Relaxed structures: F-43m CuI(110) on I-42d CuBS2(110)

5 cells of CuI(110) on 4 of CuBS2(110), with [001] along [1-11]; the film is strained by +4.8% and −4.5% in the plane and +0.6% along its normal. The learned potential PET-MAD placed the film on the substrate, for up to three pairs of terminations. DFT then relaxed up to 6 Å on each side of the interface, with the rest of the substrate held and the rest of the film rigid, and the same atoms of each slab alone.

The interface (44 B, 89 Cu, 45 I and 88 S atoms), relaxed in r2SCAN+rVV10:
266
Lattice="5.7163 0 0 0.1655 22.1814 0 0 0 51.84" pbc="T T F"
S 1.771 0.598 6.766
S 0.383 6.143 6.766
S 4.712 11.688 6.766
S 3.324 17.234 6.766
S 4.419 3.592 7.39
S 3.031 9.137 7.39
S 1.644 14.682 7.39
S 0.256 20.228 7.39
Cu 2.413 2.559 7.554
Cu 1.025 8.105 7.554
Cu 5.354 13.65 7.554
Cu 3.966 19.196 7.554
B 4.748 5.457 7.696
B 3.36 11.002 7.696
B 1.972 16.548 7.696
B 0.585 22.093 7.696
Cu 2.653 0.029 8.793
S 4.896 0.784 8.792
Cu 1.266 5.575 8.793
S 3.508 6.33 8.792
Cu 5.594 11.12 8.793
S 2.12 11.875 8.792
Cu 4.207 16.665 8.793
S 0.732 17.42 8.792
B 5.05 2.723 8.988
B 3.662 8.269 8.988
B 2.274 13.814 8.988
B 0.886 19.36 8.988
S 1.162 3.327 9.212
S 5.49 8.872 9.212
S 4.103 14.417 9.212
S 2.715 19.962 9.212
S 4.027 3.298 10.564
S 2.64 8.843 10.564
S 1.252 14.388 10.564
S 5.58 19.934 10.564
B 2.168 2.778 10.762
Cu 4.332 5.52 10.764
B 0.781 8.323 10.762
Cu 2.944 11.065 10.764
B 5.109 13.868 10.762
Cu 1.556 16.61 10.764
B 3.722 19.414 10.762
Cu 0.169 22.156 10.764
S 2.088 0.84 10.916
S 0.7 6.385 10.916
S 5.029 11.931 10.916
S 3.641 17.476 10.916
S 1.391 3.612 12.324
S 5.719 9.158 12.324
S 4.332 14.703 12.324
S 2.944 20.248 12.324
B 2.858 0 12.51
Cu 5.022 2.773 12.51
B 1.47 5.545 12.51
Cu 3.635 8.318 12.51
B 0.083 11.091 12.51
Cu 2.247 13.863 12.51
B 4.411 16.636 12.51
Cu 0.859 19.409 12.51
S 4.714 0.547 12.696
S 3.326 6.092 12.696
S 1.939 11.637 12.696
S 0.551 17.183 12.696
S 1.856 0.547 14.083
S 0.468 6.092 14.083
S 4.797 11.637 14.083
S 3.409 17.183 14.083
B 0 0 14.269
Cu 2.164 2.773 14.269
B 4.329 5.545 14.269
Cu 0.777 8.318 14.269
B 2.941 11.091 14.269
Cu 5.105 13.863 14.269
B 1.553 16.636 14.269
Cu 3.717 19.409 14.269
S 4.249 3.612 14.454
S 2.861 9.158 14.454
S 1.474 14.703 14.454
S 5.802 20.248 14.454
S 4.943 0.84 15.841
S 3.555 6.385 15.841
S 2.167 11.93 15.841
S 0.78 17.476 15.841
Cu 2.858 0 16.027
B 5.022 2.773 16.027
Cu 1.47 5.545 16.027
B 3.635 8.318 16.027
Cu 0.083 11.091 16.027
B 2.247 13.863 16.027
Cu 4.411 16.636 16.027
B 0.859 19.409 16.027
S 1.162 3.319 16.213
S 5.49 8.865 16.213
S 4.103 14.41 16.213
S 2.715 19.955 16.213
S 4.02 3.319 17.6
S 2.632 8.865 17.6
S 1.245 14.41 17.6
S 5.573 19.955 17.6
Cu 0 0 17.786
B 2.164 2.773 17.786
Cu 4.329 5.545 17.786
B 0.777 8.318 17.786
Cu 2.941 11.091 17.786
B 5.105 13.863 17.786
Cu 1.553 16.636 17.786
B 3.717 19.409 17.786
S 2.085 0.84 17.972
S 0.697 6.385 17.972
S 5.026 11.93 17.972
S 3.638 17.476 17.972
S 1.391 3.612 19.359
S 5.719 9.158 19.359
S 4.332 14.703 19.359
S 2.944 20.248 19.359
B 2.858 0 19.545
Cu 5.022 2.773 19.545
B 1.47 5.545 19.545
Cu 3.635 8.318 19.545
B 0.083 11.091 19.545
Cu 2.247 13.863 19.545
B 4.411 16.636 19.545
Cu 0.859 19.409 19.545
S 4.714 0.547 19.73
S 3.326 6.092 19.73
S 1.939 11.637 19.73
S 0.551 17.183 19.73
S 1.866 0.539 21.146
S 0.468 6.087 21.134
S 4.788 11.632 21.145
S 3.406 17.165 21.155
Cu 2.194 2.776 21.289
B 4.325 5.529 21.293
Cu 0.775 8.324 21.305
B 2.926 11.076 21.296
Cu 5.079 13.868 21.317
B 1.536 16.609 21.298
Cu 3.752 19.394 21.266
B 0.169 22.167 21.298
S 4.278 3.594 21.495
S 2.862 9.148 21.479
S 1.456 14.691 21.472
S 5.829 20.234 21.491
S 3.541 6.379 22.839
S 2.132 11.934 22.838
S 4.969 0.82 22.876
S 0.769 17.463 22.866
B 2.261 13.864 23.048
B 0.952 19.39 23.032
B 5.097 2.764 23.076
B 3.672 8.313 23.054
Cu 1.39 5.714 23.249
S 2.79 20.033 23.224
Cu 2.801 0.202 23.297
S 1.22 3.375 23.258
S 5.503 8.937 23.264
Cu 5.693 11.287 23.31
S 4.088 14.519 23.268
Cu 4.272 16.889 23.397
B 2.392 2.38 24.33
B 0.945 7.888 24.308
B 5.236 13.459 24.321
B 3.923 19.012 24.319
Cu 4.533 5.346 24.535
S 2.661 8.682 24.646
Cu 3.045 10.903 24.589
S 1.253 14.236 24.628
Cu 0.434 21.992 24.587
S 4.098 3.151 24.676
Cu 1.597 16.501 24.734
S 5.681 19.764 24.659
S 0.608 6.402 25.237
S 2.03 0.925 25.328
S 4.839 12.004 25.27
S 3.449 17.68 25.415
Cu 1.333 18.615 26.244
Cu 2.308 1.002 27.667
I 0.902 16.423 27.662
I 1.184 3.413 27.761
I 1.639 12.134 27.774
I 1.422 20.752 27.863
I 1.522 8.025 28.074
Cu 2.33 14.49 28.456
Cu 1.858 5.633 28.87
Cu 2.035 10.213 29.43
I 4.019 0.908 29.742
Cu 5.505 3.034 29.907
Cu 0.164 11.96 29.876
I 4.08 18.676 29.874
Cu 5.539 20.79 29.932
I 4.157 5.32 30.016
Cu 5.748 7.302 29.991
I 4.324 14.238 29.994
I 4.459 9.794 30.122
Cu 5.516 16.584 30.071
Cu 2.676 0.899 32.004
Cu 2.681 9.88 31.983
I 1.233 3.111 32.072
Cu 2.604 5.314 32.081
Cu 2.763 14.34 32.051
I 1.369 16.52 32.103
Cu 2.762 18.763 32.066
I 1.33 20.946 32.06
I 1.367 7.608 32.199
I 1.387 12.123 32.163
I 4.081 0.962 34.224
Cu 5.476 3.17 34.224
I 4.114 5.398 34.224
Cu 5.509 7.607 34.224
I 4.147 9.835 34.224
Cu 5.542 12.043 34.224
I 4.18 14.271 34.224
Cu 5.575 16.479 34.224
I 4.213 18.707 34.224
Cu 5.609 20.915 34.224
Cu 2.601 0.952 36.352
I 1.239 3.18 36.352
Cu 2.635 5.388 36.352
I 1.272 7.616 36.352
Cu 2.668 9.825 36.352
I 1.306 12.053 36.352
Cu 2.701 14.261 36.352
I 1.339 16.489 36.352
Cu 2.734 18.697 36.352
I 1.372 20.925 36.352
I 4.081 0.962 38.481
Cu 5.476 3.17 38.48
I 4.114 5.398 38.481
Cu 5.509 7.607 38.48
I 4.147 9.835 38.481
Cu 5.542 12.043 38.48
I 4.18 14.271 38.481
Cu 5.575 16.479 38.48
I 4.213 18.707 38.481
Cu 5.609 20.915 38.48
I 1.272 3.174 40.59
I 1.305 7.61 40.59
I 1.338 12.046 40.59
I 1.371 16.483 40.59
I 1.405 20.919 40.59
Cu 2.63 0.946 40.666
Cu 2.663 5.383 40.666
Cu 2.696 9.819 40.666
Cu 2.73 14.255 40.666
Cu 2.763 18.692 40.666
I 4.179 0.943 42.724
I 4.212 5.379 42.724
I 4.246 9.815 42.724
I 4.279 14.252 42.724
I 4.312 18.688 42.724
Cu 5.714 3.14 42.856
Cu 5.747 7.576 42.856
Cu 5.78 12.012 42.856
Cu 5.813 16.448 42.856
Cu 5.846 20.885 42.856
Cu 1.923 0.993 43.955
Cu 1.956 5.429 43.955
Cu 1.989 9.866 43.955
Cu 2.023 14.302 43.955
Cu 2.056 18.738 43.955
I 1.271 3.212 45.056
I 1.304 7.648 45.056
I 1.337 12.085 45.056
I 1.37 16.521 45.056
I 1.403 20.957 45.056

The strained slab of F-43m CuI(110) alone (45 Cu and 45 I atoms), relaxed in r2SCAN+rVV10:
90
Lattice="5.7163 0 0 0.1655 22.1814 0 0 0 30.72" pbc="T T F"
I 1.295 3.433 6.674
I 1.327 7.875 6.676
I 1.358 12.309 6.674
I 1.392 16.745 6.673
I 1.423 21.178 6.674
Cu 1.91 1.24 7.815
Cu 1.948 5.68 7.811
Cu 1.985 10.121 7.811
Cu 2.017 14.552 7.807
Cu 2.047 18.99 7.82
Cu 0.03 2.937 8.818
Cu 0.066 7.369 8.82
Cu 0.096 11.813 8.819
Cu 0.133 16.248 8.82
Cu 0.162 20.693 8.823
I 4.178 0.872 8.984
I 4.213 5.307 8.984
I 4.248 9.745 8.983
I 4.28 14.183 8.982
I 4.315 18.619 8.983
Cu 2.603 0.962 11.012
Cu 2.638 5.399 11.011
Cu 2.671 9.835 11.009
Cu 2.706 14.27 11.01
Cu 2.737 18.706 11.007
I 1.253 3.181 11.115
I 1.288 7.617 11.115
I 1.321 12.053 11.114
I 1.354 16.488 11.115
I 1.387 20.925 11.116
I 4.056 0.955 13.214
Cu 5.451 3.163 13.214
I 4.089 5.391 13.214
Cu 5.484 7.599 13.214
I 4.122 9.827 13.214
Cu 5.517 12.036 13.214
I 4.155 14.263 13.214
Cu 5.55 16.472 13.214
I 4.188 18.7 13.214
Cu 5.583 20.908 13.214
Cu 2.576 0.945 15.342
I 1.214 3.173 15.343
Cu 2.609 5.381 15.342
I 1.247 7.609 15.343
Cu 2.642 9.817 15.342
I 1.28 12.045 15.343
Cu 2.675 14.254 15.342
I 1.313 16.482 15.343
Cu 2.708 18.69 15.342
I 1.346 20.918 15.343
I 4.056 0.955 17.471
Cu 5.451 3.163 17.471
I 4.089 5.391 17.471
Cu 5.484 7.599 17.471
I 4.122 9.827 17.471
Cu 5.517 12.036 17.471
I 4.155 14.263 17.471
Cu 5.55 16.472 17.471
I 4.188 18.7 17.471
Cu 5.583 20.908 17.471
I 1.247 3.167 19.58
I 1.28 7.603 19.58
I 1.313 12.039 19.58
I 1.346 16.475 19.58
I 1.379 20.912 19.58
Cu 2.605 0.939 19.656
Cu 2.638 5.375 19.656
Cu 2.671 9.812 19.656
Cu 2.704 14.248 19.656
Cu 2.737 18.684 19.656
I 4.154 0.935 21.714
I 4.187 5.372 21.714
I 4.22 9.808 21.714
I 4.253 14.244 21.714
I 4.286 18.68 21.714
Cu 5.689 3.132 21.846
Cu 5.722 7.569 21.846
Cu 5.755 12.005 21.846
Cu 5.788 16.441 21.846
Cu 5.821 20.877 21.846
Cu 1.898 0.986 22.945
Cu 1.931 5.422 22.945
Cu 1.964 9.858 22.945
Cu 1.997 14.295 22.945
Cu 2.03 18.731 22.945
I 1.246 3.205 24.047
I 1.279 7.641 24.047
I 1.312 12.077 24.047
I 1.345 16.514 24.047
I 1.378 20.95 24.047
